Relaxed structures from a DFT study of the Si vacancy at the C core of the basal 30° Shockley partial in SiC (P63mc)

They can include metastable forms and reference structures, such as a clean host or a free molecule. Learned potentials proposed many of the starting structures, and made any amorphous part.

The defect in the dipole's cell (C448Si447), relaxed in r2SCAN:
895
Lattice="19.1785 -20.1684 -0.681 18.2296 20.1684 0.7312 0 0 12.3107" pbc="T T T"
Si 20.819 -2.2 0.135
C 15.393 -0.335 0.086
C 17.269 -17.957 0.191
Si 20.832 -17.331 0.194
C 20.884 -15.441 0.248
C 20.898 -5.353 0.244
Si 19.107 -4.73 0.232
C 19.054 -2.835 0.161
C 24.433 -2.799 0.185
Si 15.492 -2.225 0.199
Si 26.209 -2.137 0.196
C 15.551 -15.436 0.286
Si 19.111 -14.809 0.259
C 19.139 -12.914 0.291
C 24.497 -12.922 0.312
Si 15.584 -12.29 0.326
Si 20.923 -12.289 0.291
C 15.593 -10.406 0.327
C 20.931 -10.398 0.303
Si 17.369 -9.774 0.304
Si 22.713 -9.761 0.323
C 17.364 -7.882 0.287
C 22.706 -7.86 0.317
Si 15.584 -7.266 0.303
Si 20.919 -7.244 0.284
C 15.566 -5.381 0.277
Si 13.786 -4.766 0.321
Si 24.474 -4.695 0.278
C 13.746 -2.874 0.295
C 13.805 -12.905 0.366
C 10.256 -10.392 0.43
C 26.286 -10.399 0.382
Si 12.037 -9.777 0.379
Si 28.07 -9.766 0.448
C 12.034 -7.896 0.362
Si 10.254 -7.288 0.423
Si 26.285 -7.21 0.391
C 10.253 -5.418 0.43
C 26.281 -5.298 0.358
Si 10.293 -2.294 0.355
C 28.067 -7.854 0.475
Si 8.489 -4.775 0.503
Si 29.896 -4.699 0.542
C 8.508 -2.891 0.545
C 31.674 -5.351 0.595
C 29.941 -2.801 0.603
Si 8.682 0.287 0.596
C 3.224 -2.842 0.668
Si 5.003 -2.218 0.654
Si 31.754 -2.192 0.689
C 5.076 -0.323 0.751
C 31.88 -0.297 0.836
Si 3.326 0.315 0.778
Si 35.421 0.321 0.837
Si 30.142 0.344 0.91
C 3.422 2.205 0.872
Si 7.038 2.8 0.934
C 8.833 2.142 0.98
C 30.201 2.242 1.025
Si 33.738 2.844 0.961
C 7.081 4.695 0.991
Si 5.296 5.344 0.962
Si 7.107 7.866 1.038
Si 28.479 2.971 1.142
Si 10.691 5.293 1.111
Si 32.016 5.373 1.07
C 10.687 7.211 1.118
C 12.485 4.656 1.237
C 28.489 4.827 1.164
Si 26.709 5.421 1.241
C 26.707 7.298 1.233
Si 12.469 7.85 1.198
Si 28.487 7.904 1.174
C 12.464 9.752 1.211
Si 24.927 10.401 1.23
C 24.93 12.283 1.227
Si 12.473 12.922 1.246
C 24.997 2.253 1.315
Si 12.502 2.716 1.324
C 23.181 4.753 1.321
Si 16.074 5.346 1.32
Si 21.403 5.373 1.34
C 16.051 7.243 1.277
C 21.383 7.265 1.308
Si 17.826 7.874 1.3
Si 23.153 7.898 1.284
C 17.817 9.764 1.29
C 23.149 9.778 1.267
Si 14.248 10.388 1.258
Si 19.596 10.399 1.292
C 14.253 12.289 1.28
C 19.604 12.293 1.3
Si 17.828 12.914 1.308
Si 23.16 12.911 1.272
C 17.854 14.805 1.34
C 23.177 14.795 1.304
Si 16.082 15.438 1.338
Si 21.413 15.433 1.339
Si 25.074 0.353 1.436
C 14.327 2.17 1.406
C 19.703 2.215 1.426
Si 17.914 2.835 1.423
Si 23.222 2.865 1.371
C 17.863 4.724 1.353
C 16.134 17.333 1.4
Si 17.924 17.964 1.417
C 23.343 -0.297 1.526
Si 19.806 0.319 1.534
C 18.003 19.859 1.495
C 18.059 -0.325 1.574
Si 14.442 0.286 1.584
C 19.929 -17.959 1.719
Si 18.165 -17.329 1.738
C 16.396 -2.852 1.738
C 21.731 -2.822 1.696
Si 18.152 -2.213 1.689
Si 23.502 -2.181 1.689
C 18.213 -15.44 1.793
Si 16.445 -14.807 1.824
Si 21.789 -14.813 1.796
C 21.816 -12.915 1.828
Si 18.25 -12.291 1.835
Si 23.603 -12.291 1.849
C 18.26 -10.404 1.841
Si 20.038 -9.768 1.839
C 20.032 -7.873 1.825
Si 18.249 -7.255 1.819
C 18.228 -5.367 1.784
C 23.583 -5.334 1.819
Si 16.444 -4.745 1.798
Si 21.783 -4.718 1.776
C 27.207 -2.721 1.816
C 16.47 -12.914 1.856
Si 12.923 -12.277 1.916
C 12.927 -10.4 1.91
C 23.608 -10.394 1.868
Si 14.703 -9.775 1.869
Si 25.392 -9.757 1.912
C 14.697 -7.886 1.851
C 25.387 -7.846 1.919
Si 12.915 -7.273 1.89
Si 23.598 -7.229 1.861
C 12.899 -5.388 1.879
Si 27.192 -4.654 1.903
Si 12.848 -2.296 1.853
C 12.77 -0.466 1.913
Si 9.364 -9.775 1.978
C 9.363 -7.899 1.968
Si 7.592 -7.273 2.026
Si 28.966 -7.223 2.032
C 7.603 -5.396 2.049
C 28.976 -5.318 2.05
Si 11.115 -4.769 1.954
C 11.075 -2.848 1.97
Si 5.843 -4.745 2.109
Si 7.677 -2.25 2.121
Si 29.052 -2.159 2.144
Si 32.582 -4.723 2.159
C 5.885 -2.85 2.166
C 32.633 -2.825 2.227
Si 2.35 -2.207 2.217
C 7.84 -0.356 2.196
Si 34.432 -2.202 2.266
C 2.421 -0.312 2.294
Si 0.667 0.319 2.316
Si 6.03 0.293 2.278
Si 27.635 0.55 2.347
C 34.521 -0.306 2.365
Si 32.762 0.329 2.402
C 6.121 2.18 2.442
Si 4.34 2.823 2.428
C 29.274 -0.293 2.455
C 32.844 2.219 2.495
C 4.39 4.716 2.486
Si 9.774 2.728 2.607
Si 31.091 2.86 2.566
C 9.787 4.646 2.617
C 31.124 4.749 2.615
Si 7.996 5.313 2.554
C 8.005 7.225 2.58
Si 9.791 7.85 2.647
C 27.619 2.369 2.705
Si 29.369 5.418 2.695
C 13.371 7.22 2.749
C 29.375 7.295 2.705
C 9.786 9.756 2.675
Si 11.569 10.391 2.741
Si 25.851 2.918 2.824
C 25.826 4.791 2.798
Si 13.387 5.312 2.781
Si 24.053 5.397 2.844
C 18.72 7.254 2.846
C 24.042 7.283 2.821
Si 15.151 7.86 2.803
Si 20.493 7.884 2.844
Si 25.816 7.904 2.778
C 15.142 9.755 2.803
C 20.486 9.771 2.829
C 25.815 9.778 2.761
Si 16.924 10.392 2.826
Si 22.262 10.404 2.81
C 11.57 12.3 2.769
C 16.932 12.29 2.841
C 22.269 12.292 2.813
Si 15.153 12.914 2.829
Si 20.496 12.916 2.84
C 11.593 2.109 2.878
C 22.355 2.23 2.929
Si 15.228 2.812 2.938
C 15.185 4.703 2.856
C 20.526 4.735 2.891
Si 18.743 5.359 2.885
C 15.179 14.807 2.861
C 20.519 14.803 2.872
Si 18.751 15.436 2.888
C 18.797 17.33 2.946
C 26.055 -0.247 2.99
Si 22.446 0.335 3.046
C 17.031 2.201 2.969
Si 20.575 2.847 2.95
C 15.408 -0.345 3.135
C 20.699 -0.312 3.092
Si 17.151 0.305 3.088
C 19.052 -2.836 3.242
Si 20.816 -2.2 3.214
C 17.269 -17.957 3.268
Si 20.834 -17.332 3.27
C 20.885 -15.442 3.325
Si 19.111 -14.81 3.337
C 20.897 -5.354 3.323
Si 19.106 -4.731 3.311
C 24.449 -2.787 3.262
Si 15.497 -2.233 3.269
Si 26.237 -2.117 3.28
Si 11.772 0.241 3.318
C 15.551 -15.435 3.363
C 13.805 -12.905 3.443
C 19.139 -12.914 3.369
C 24.497 -12.921 3.389
Si 15.584 -12.29 3.402
Si 20.923 -12.289 3.368
C 15.593 -10.407 3.402
C 20.931 -10.398 3.38
Si 17.37 -9.776 3.381
Si 22.713 -9.762 3.401
C 12.034 -7.897 3.44
C 17.366 -7.885 3.363
C 22.706 -7.862 3.395
Si 15.587 -7.27 3.381
Si 20.919 -7.245 3.363
C 15.572 -5.389 3.354
C 26.283 -5.298 3.434
Si 13.792 -4.784 3.404
Si 24.48 -4.689 3.355
C 13.762 -2.91 3.372
C 10.256 -10.391 3.509
C 26.286 -10.401 3.459
Si 12.036 -9.778 3.456
Si 28.07 -9.767 3.524
Si 10.254 -7.29 3.493
Si 26.285 -7.21 3.467
C 10.249 -5.42 3.502
C 28.067 -7.855 3.551
Si 8.479 -4.789 3.591
Si 29.894 -4.7 3.625
Si 10.234 -2.323 3.612
C 31.673 -5.351 3.673
C 8.477 -2.915 3.654
C 3.224 -2.842 3.739
C 29.937 -2.803 3.693
Si 5.004 -2.219 3.722
Si 31.749 -2.188 3.774
C 5.086 -0.323 3.793
Si 3.33 0.313 3.834
Si 8.595 0.264 3.847
C 31.86 -0.294 3.933
Si 35.423 0.321 3.915
C 3.425 2.203 3.946
Si 30.102 0.352 4.005
Si 7.033 2.806 4.019
Si 33.738 2.845 4.038
Si 5.296 5.346 4.04
C 8.81 2.14 4.079
C 30.204 2.24 4.109
C 7.079 4.698 4.071
Si 32.017 5.373 4.147
Si 7.109 7.863 4.115
C 10.214 -0.513 4.182
Si 28.473 2.927 4.229
C 28.485 4.803 4.245
Si 10.695 5.296 4.187
C 10.688 7.211 4.194
C 12.497 4.679 4.315
Si 26.711 5.415 4.319
C 26.708 7.295 4.31
Si 12.471 7.848 4.274
Si 28.486 7.906 4.252
C 12.464 9.75 4.288
C 23.15 9.778 4.344
Si 14.248 10.387 4.335
Si 24.927 10.402 4.307
C 24.931 12.284 4.303
Si 12.473 12.922 4.323
Si 23.16 12.911 4.347
C 24.997 2.262 4.389
Si 12.531 2.785 4.407
Si 23.223 2.866 4.445
C 17.861 4.722 4.431
C 23.181 4.754 4.398
Si 16.071 5.342 4.395
Si 21.403 5.373 4.417
C 16.049 7.24 4.354
C 21.383 7.265 4.385
Si 17.826 7.873 4.377
Si 23.153 7.898 4.361
C 17.817 9.763 4.367
Si 19.596 10.398 4.369
C 14.253 12.289 4.357
C 19.604 12.292 4.378
Si 17.828 12.914 4.386
C 17.854 14.804 4.418
C 23.178 14.795 4.376
Si 16.083 15.437 4.416
Si 21.413 15.433 4.414
Si 25.113 0.37 4.497
C 14.351 2.183 4.485
C 19.701 2.214 4.504
Si 17.911 2.832 4.5
C 16.134 17.333 4.477
Si 17.924 17.964 4.495
C 23.363 -0.288 4.586
Si 19.797 0.319 4.614
C 18.004 19.859 4.575
C 18.043 -0.323 4.657
Si 14.535 0.289 4.661
C 19.932 -17.96 4.796
Si 18.166 -17.33 4.816
C 16.39 -2.848 4.82
C 21.735 -2.82 4.771
Si 18.147 -2.212 4.769
Si 23.507 -2.174 4.762
C 12.849 -0.379 4.777
C 18.214 -15.441 4.871
Si 16.444 -14.807 4.902
Si 21.786 -14.81 4.874
C 16.469 -12.914 4.934
C 21.815 -12.913 4.906
Si 18.25 -12.291 4.913
Si 23.604 -12.292 4.927
C 18.259 -10.404 4.919
C 23.609 -10.395 4.946
Si 14.707 -9.781 4.948
Si 20.038 -9.769 4.917
C 14.707 -7.899 4.929
C 20.031 -7.873 4.904
Si 18.248 -7.255 4.897
Si 23.598 -7.229 4.936
C 18.226 -5.367 4.862
C 23.584 -5.334 4.894
Si 16.44 -4.743 4.878
Si 21.785 -4.716 4.853
C 27.198 -2.731 4.897
Si 12.879 -2.274 4.9
Si 12.923 -12.276 4.993
C 12.928 -10.399 4.988
Si 25.393 -9.758 4.989
C 9.365 -7.892 5.047
C 25.388 -7.846 4.996
Si 12.93 -7.295 4.97
C 12.928 -5.431 4.96
Si 11.157 -4.843 5.029
Si 27.189 -4.657 4.981
C 11.17 -3.014 5.036
Si 9.365 -9.772 5.057
Si 7.589 -7.277 5.106
Si 28.965 -7.225 5.109
C 7.592 -5.404 5.132
C 28.974 -5.322 5.128
Si 5.831 -4.754 5.188
Si 32.584 -4.724 5.235
C 5.846 -2.867 5.247
Si 7.605 -2.25 5.206
Si 29.023 -2.148 5.222
C 32.638 -2.829 5.303
Si 2.358 -2.208 5.295
Si 34.435 -2.202 5.343
C 7.614 -0.355 5.301
C 2.44 -0.312 5.371
C 34.528 -0.307 5.44
Si 0.676 0.318 5.393
Si 5.929 0.306 5.37
C 29.161 -0.263 5.515
Si 32.774 0.33 5.471
C 6.098 2.191 5.521
Si 4.331 2.834 5.507
C 32.848 2.22 5.573
Si 31.095 2.863 5.64
C 4.385 4.723 5.563
Si 7.999 5.313 5.631
Si 9.796 2.743 5.678
C 9.793 4.655 5.694
C 31.125 4.751 5.692
C 8.006 7.224 5.659
Si 9.791 7.85 5.724
C 27.59 2.373 5.778
Si 29.37 5.42 5.764
C 13.371 7.226 5.829
C 29.376 7.296 5.779
C 9.786 9.756 5.753
C 25.815 9.78 5.838
Si 11.569 10.392 5.818
C 11.57 12.3 5.847
C 10.242 -0.519 5.911
C 11.633 2.15 5.94
Si 25.836 2.929 5.899
C 15.186 4.709 5.938
C 25.82 4.798 5.877
Si 13.389 5.321 5.865
Si 24.05 5.401 5.922
C 18.72 7.254 5.923
C 24.041 7.285 5.898
Si 15.152 7.862 5.881
Si 20.493 7.884 5.921
Si 25.816 7.905 5.855
C 15.143 9.756 5.88
C 20.486 9.771 5.907
Si 16.925 10.393 5.904
Si 22.263 10.404 5.888
C 16.932 12.29 5.919
C 22.27 12.294 5.891
Si 15.154 12.914 5.906
Si 20.497 12.916 5.918
C 15.18 14.806 5.939
C 20.521 14.804 5.949
C 25.948 -0.285 6.045
C 22.359 2.23 6.006
Si 15.232 2.818 6.021
Si 20.577 2.847 6.027
C 20.527 4.735 5.967
Si 18.744 5.359 5.961
Si 18.752 15.437 5.966
C 18.801 17.332 6.024
Si 22.458 0.336 6.113
Si 27.589 0.554 6.141
C 17.033 2.204 6.053
C 15.395 -0.333 6.245
C 20.709 -0.312 6.165
Si 11.864 0.262 6.213
Si 17.145 0.309 6.186
C 17.269 -17.958 6.346
Si 20.832 -17.332 6.349
C 19.055 -2.835 6.318
C 24.433 -2.799 6.341
Si 20.82 -2.2 6.29
C 15.551 -15.436 6.441
C 20.884 -15.442 6.403
Si 19.111 -14.809 6.415
C 19.139 -12.914 6.446
Si 20.923 -12.289 6.446
C 17.363 -7.881 6.442
Si 20.919 -7.244 6.44
C 15.565 -5.379 6.434
C 20.899 -5.354 6.399
Si 19.107 -4.73 6.388
Si 24.474 -4.695 6.434
C 13.745 -2.868 6.45
Si 15.494 -2.223 6.357
Si 26.209 -2.137 6.352
C 13.805 -12.905 6.521
C 24.499 -12.924 6.467
Si 15.584 -12.29 6.482
C 15.592 -10.406 6.483
C 20.931 -10.398 6.458
C 26.286 -10.401 6.536
Si 12.036 -9.778 6.536
Si 17.369 -9.774 6.459
Si 22.713 -9.761 6.478
C 12.033 -7.897 6.52
C 22.706 -7.86 6.472
Si 15.583 -7.264 6.459
Si 26.285 -7.21 6.545
C 26.281 -5.298 6.513
Si 13.784 -4.761 6.479
Si 10.253 -2.32 6.507
C 10.256 -10.392 6.586
Si 28.07 -9.766 6.602
C 28.067 -7.854 6.63
Si 10.254 -7.287 6.58
C 10.251 -5.414 6.588
Si 8.481 -4.784 6.658
Si 29.896 -4.699 6.697
C 8.489 -2.905 6.699
C 31.674 -5.351 6.75
C 3.223 -2.843 6.824
C 29.94 -2.801 6.758
Si 5.002 -2.22 6.81
Si 31.754 -2.192 6.845
Si 8.668 0.25 6.751
C 5.077 -0.325 6.908
Si 3.326 0.314 6.934
C 31.88 -0.297 6.992
Si 35.421 0.321 6.993
C 3.422 2.204 7.026
Si 30.141 0.344 7.065
C 8.843 2.119 7.137
Si 7.046 2.791 7.088
Si 33.738 2.844 7.116
C 7.086 4.688 7.146
Si 5.299 5.341 7.117
C 30.201 2.242 7.181
Si 32.016 5.373 7.226
Si 7.109 7.864 7.192
Si 28.479 2.971 7.297
C 28.489 4.827 7.319
Si 10.695 5.3 7.268
C 10.688 7.215 7.273
Si 28.486 7.904 7.33
C 12.494 4.684 7.399
Si 26.708 5.42 7.396
C 16.052 7.245 7.431
C 26.707 7.298 7.388
Si 12.471 7.855 7.351
Si 23.153 7.898 7.439
C 12.464 9.755 7.365
C 17.818 9.765 7.445
C 23.149 9.778 7.422
Si 14.249 10.389 7.413
Si 19.597 10.399 7.447
Si 24.926 10.401 7.386
C 14.254 12.29 7.435
C 24.93 12.283 7.383
Si 12.473 12.922 7.401
Si 23.16 12.91 7.428
C 24.997 2.253 7.47
Si 12.521 2.785 7.49
Si 23.222 2.865 7.526
C 17.864 4.725 7.508
C 23.181 4.753 7.476
Si 16.076 5.348 7.473
Si 21.403 5.373 7.495
C 21.383 7.265 7.463
Si 17.827 7.875 7.455
C 19.605 12.293 7.455
Si 17.829 12.915 7.463
C 17.854 14.805 7.495
C 23.177 14.794 7.46
Si 16.082 15.438 7.493
Si 21.412 15.432 7.495
Si 25.074 0.353 7.592
C 14.338 2.189 7.57
C 19.705 2.215 7.581
Si 17.917 2.836 7.577
C 16.134 17.333 7.555
Si 17.924 17.964 7.573
C 18.062 -0.323 7.729
C 23.343 -0.297 7.681
Si 19.809 0.32 7.689
C 18.004 19.859 7.651
Si 18.152 -2.211 7.845
Si 23.502 -2.181 7.845
Si 14.448 0.298 7.758
C 19.929 -17.959 7.874
Si 18.165 -17.329 7.894
C 18.213 -15.44 7.948
C 18.227 -5.366 7.939
Si 21.783 -4.717 7.932
C 16.396 -2.847 7.895
C 21.731 -2.822 7.852
C 12.656 -0.349 7.855
Si 16.445 -14.806 7.979
Si 21.789 -14.814 7.951
C 16.47 -12.914 8.011
C 21.816 -12.915 7.983
Si 18.25 -12.291 7.99
Si 23.603 -12.291 8.004
C 18.26 -10.403 7.996
C 23.608 -10.394 8.022
Si 14.702 -9.774 8.025
Si 20.038 -9.768 7.994
C 14.695 -7.883 8.007
C 20.031 -7.872 7.981
Si 12.914 -7.269 8.046
Si 18.248 -7.254 7.974
Si 23.598 -7.229 8.016
C 12.895 -5.382 8.033
C 23.583 -5.333 7.975
Si 16.443 -4.741 7.954
C 27.207 -2.721 7.971
Si 12.831 -2.231 7.979
Si 12.923 -12.277 8.071
C 12.927 -10.4 8.066
Si 9.364 -9.774 8.134
Si 25.392 -9.757 8.066
C 9.363 -7.898 8.124
C 25.388 -7.846 8.073
Si 11.116 -4.757 8.11
Si 27.192 -4.654 8.058
C 11.071 -2.829 8.121
Si 7.591 -7.273 8.183
Si 28.966 -7.223 8.187
C 7.602 -5.396 8.209
C 28.976 -5.317 8.205
Si 5.842 -4.747 8.265
Si 32.582 -4.723 8.314
C 5.882 -2.852 8.325
Si 7.672 -2.255 8.281
Si 29.052 -2.159 8.299
C 32.633 -2.825 8.382
Si 2.351 -2.208 8.373
Si 34.433 -2.202 8.421
C 7.838 -0.363 8.359
Si 6.029 0.29 8.437
C 2.421 -0.312 8.45
C 34.521 -0.306 8.521
Si 0.668 0.319 8.472
Si 27.635 0.55 8.502
C 29.274 -0.293 8.61
Si 32.762 0.329 8.557
C 6.12 2.178 8.595
Si 4.339 2.822 8.581
C 4.39 4.715 8.639
C 32.844 2.218 8.651
Si 31.091 2.86 8.722
Si 7.995 5.316 8.709
C 8.005 7.227 8.736
Si 9.773 2.737 8.761
C 9.786 4.653 8.771
C 31.124 4.749 8.77
Si 9.79 7.854 8.802
C 9.786 9.758 8.83
C 27.619 2.369 8.861
Si 13.396 5.339 8.935
Si 29.369 5.418 8.85
C 13.375 7.237 8.904
C 29.375 7.295 8.86
Si 25.816 7.904 8.933
C 25.815 9.778 8.917
Si 11.569 10.393 8.896
C 11.57 12.301 8.925
C 11.597 2.14 9.026
Si 25.851 2.918 8.98
C 15.19 4.715 9.012
C 20.526 4.736 9.046
C 25.826 4.791 8.953
Si 18.744 5.36 9.041
Si 24.053 5.397 8.999
C 18.72 7.255 9.002
C 24.042 7.283 8.976
Si 15.154 7.867 8.959
Si 20.493 7.885 8.999
C 15.145 9.76 8.958
C 20.486 9.771 8.984
Si 16.926 10.394 8.982
Si 22.262 10.404 8.966
C 16.933 12.291 8.997
C 22.269 12.292 8.969
Si 15.153 12.915 8.984
Si 20.497 12.916 8.996
C 15.179 14.807 9.017
C 20.519 14.803 9.028
Si 18.751 15.436 9.044
C 26.055 -0.247 9.145
C 17.037 2.207 9.126
C 22.355 2.23 9.084
Si 15.239 2.826 9.095
Si 20.575 2.848 9.106
C 18.798 17.33 9.102
C 20.7 -0.311 9.248
Si 17.156 0.312 9.242
Si 22.446 0.335 9.201
C 15.411 -0.332 9.285
C 17.269 -17.957 9.424
Si 20.833 -17.332 9.425
C 19.052 -2.834 9.398
C 24.449 -2.786 9.417
Si 15.493 -2.221 9.422
Si 20.816 -2.199 9.37
Si 26.237 -2.117 9.435
C 15.551 -15.435 9.518
C 20.885 -15.441 9.48
Si 19.111 -14.809 9.492
C 19.139 -12.914 9.524
C 24.495 -12.919 9.544
Si 20.923 -12.289 9.523
C 20.931 -10.398 9.535
Si 17.369 -9.773 9.536
C 17.363 -7.881 9.518
Si 15.584 -7.264 9.536
Si 20.918 -7.244 9.518
C 15.565 -5.379 9.508
C 20.897 -5.354 9.478
Si 19.106 -4.73 9.466
Si 24.48 -4.689 9.511
C 13.746 -2.869 9.504
Si 11.781 0.272 9.47
C 13.806 -12.905 9.599
Si 15.584 -12.29 9.558
Si 26.285 -12.301 9.588
C 15.592 -10.406 9.557
C 26.286 -10.399 9.614
Si 12.036 -9.776 9.611
Si 22.713 -9.762 9.555
C 12.034 -7.895 9.595
C 22.706 -7.861 9.55
Si 10.254 -7.287 9.648
Si 26.285 -7.21 9.622
C 26.283 -5.298 9.589
Si 13.785 -4.761 9.55
C 10.256 -10.39 9.664
Si 28.07 -9.766 9.68
C 28.067 -7.854 9.707
C 10.251 -5.415 9.657
Si 8.482 -4.783 9.748
C 31.673 -5.351 9.829
Si 29.894 -4.7 9.78
C 8.486 -2.905 9.812
C 29.936 -2.804 9.848
Si 10.244 -2.305 9.772
C 3.225 -2.842 9.896
Si 5.006 -2.219 9.88
Si 31.749 -2.188 9.929
C 5.087 -0.323 9.952
Si 3.331 0.314 9.991
Si 8.601 0.275 10.004
C 31.86 -0.294 10.088
Si 35.423 0.321 10.071
C 3.425 2.204 10.101
Si 30.102 0.352 10.16
C 8.797 2.153 10.226
Si 7.024 2.812 10.17
Si 33.738 2.845 10.194
C 7.073 4.703 10.224
Si 5.293 5.348 10.194
C 30.204 2.24 10.265
Si 10.693 5.307 10.34
Si 32.017 5.373 10.303
C 10.687 7.219 10.348
C 10.235 -0.483 10.382
Si 28.473 2.927 10.384
C 28.485 4.803 10.4
Si 12.472 7.853 10.431
Si 28.486 7.906 10.408
C 12.465 9.754 10.444
C 24.997 2.262 10.544
Si 12.534 2.817 10.533
C 12.502 4.709 10.458
Si 26.711 5.415 10.474
C 16.05 7.244 10.511
C 21.383 7.265 10.54
C 26.708 7.295 10.466
Si 17.826 7.875 10.534
Si 23.153 7.898 10.517
C 17.818 9.765 10.523
C 23.15 9.778 10.499
Si 14.249 10.389 10.491
Si 19.597 10.399 10.525
Si 24.927 10.402 10.463
C 14.254 12.29 10.513
C 19.604 12.293 10.534
C 24.931 12.285 10.46
Si 12.473 12.923 10.479
Si 17.828 12.915 10.541
Si 23.16 12.912 10.504
C 23.178 14.796 10.534
C 14.351 2.2 10.639
Si 23.223 2.866 10.601
C 17.862 4.725 10.587
C 23.18 4.754 10.553
Si 16.073 5.347 10.554
Si 21.403 5.373 10.573
C 17.854 14.805 10.573
Si 16.083 15.438 10.571
Si 21.413 15.433 10.57
C 16.134 17.333 10.633
C 23.363 -0.288 10.742
Si 25.113 0.37 10.652
C 19.702 2.215 10.66
Si 17.913 2.835 10.657
Si 17.924 17.964 10.651
C 18.004 19.859 10.73
C 12.907 -0.424 10.758
C 18.042 -0.321 10.811
Si 14.545 0.315 10.825
Si 19.797 0.32 10.77
C 21.735 -2.82 10.926
Si 18.145 -2.21 10.923
Si 23.507 -2.173 10.917
C 19.932 -17.96 10.952
Si 18.166 -17.33 10.971
C 18.214 -15.44 11.026
Si 21.785 -14.809 11.03
C 18.224 -5.366 11.017
C 23.584 -5.334 11.049
Si 16.439 -4.74 11.031
Si 21.785 -4.716 11.008
C 16.385 -2.845 10.973
Si 16.444 -14.807 11.057
C 16.469 -12.913 11.089
C 21.814 -12.912 11.061
Si 12.923 -12.276 11.148
Si 18.25 -12.291 11.068
Si 23.602 -12.29 11.083
C 12.928 -10.399 11.142
C 18.259 -10.403 11.074
C 23.608 -10.394 11.101
Si 14.707 -9.78 11.102
Si 20.038 -9.768 11.072
Si 25.392 -9.757 11.144
C 14.706 -7.897 11.084
C 20.03 -7.872 11.059
Si 12.931 -7.29 11.122
Si 18.247 -7.254 11.052
Si 23.598 -7.229 11.092
C 12.93 -5.423 11.109
Si 27.189 -4.657 11.136
C 27.198 -2.731 11.052
Si 12.868 -2.262 11.068
Si 9.365 -9.771 11.212
C 9.366 -7.891 11.201
C 25.388 -7.845 11.151
Si 11.157 -4.839 11.184
C 11.173 -3.01 11.191
Si 7.591 -7.273 11.262
Si 28.965 -7.225 11.265
C 7.596 -5.398 11.288
C 28.974 -5.321 11.284
Si 5.834 -4.751 11.344
Si 32.584 -4.724 11.391
C 5.853 -2.864 11.404
Si 7.615 -2.242 11.366
Si 29.023 -2.148 11.378
C 32.638 -2.828 11.458
Si 2.357 -2.208 11.451
Si 34.435 -2.201 11.498
C 2.439 -0.312 11.526
C 7.622 -0.346 11.459
Si 0.675 0.318 11.549
Si 5.931 0.31 11.529
C 34.528 -0.307 11.596
Si 32.774 0.33 11.626
C 29.161 -0.263 11.671
C 6.096 2.196 11.676
C 32.848 2.22 11.728
Si 4.328 2.836 11.662
C 4.383 4.725 11.718
Si 9.757 2.769 11.815
Si 31.095 2.863 11.796
C 9.775 4.681 11.845
C 31.125 4.751 11.847
Si 7.987 5.327 11.785
C 8 7.234 11.813
C 27.59 2.373 11.933
Si 29.37 5.42 11.919
C 29.376 7.296 11.935
Si 9.789 7.852 11.881
C 9.786 9.757 11.909
C 10.188 -0.519 11.998
C 11.579 2.348 12.04
C 25.82 4.798 12.033
Si 13.386 5.319 12.024
C 13.371 7.225 11.987
Si 15.151 7.862 12.038
Si 25.817 7.905 12.01
C 15.143 9.757 12.036
C 25.816 9.78 11.994
Si 11.569 10.392 11.974
Si 22.263 10.404 12.043
C 11.57 12.3 12.003
C 22.27 12.294 12.047
Si 25.836 2.929 12.054
C 15.185 4.711 12.096
C 20.527 4.736 12.123
Si 18.744 5.36 12.118
Si 24.05 5.401 12.077
C 18.72 7.254 12.079
C 24.041 7.285 12.053
Si 20.493 7.885 12.077
C 20.486 9.771 12.062
Si 16.925 10.393 12.06
C 16.932 12.29 12.074
Si 15.153 12.914 12.062
Si 20.497 12.916 12.073
C 15.18 14.806 12.094
C 20.52 14.804 12.105
Si 18.752 15.437 12.122
C 25.948 -0.285 12.201
C 17.029 2.205 12.208
C 22.359 2.23 12.161
Si 15.227 2.823 12.179
Si 20.577 2.847 12.183
C 18.801 17.332 12.179
C 20.708 -0.312 12.321
Si 17.144 0.31 12.342
Si 22.457 0.335 12.269
Si 27.59 0.554 12.297
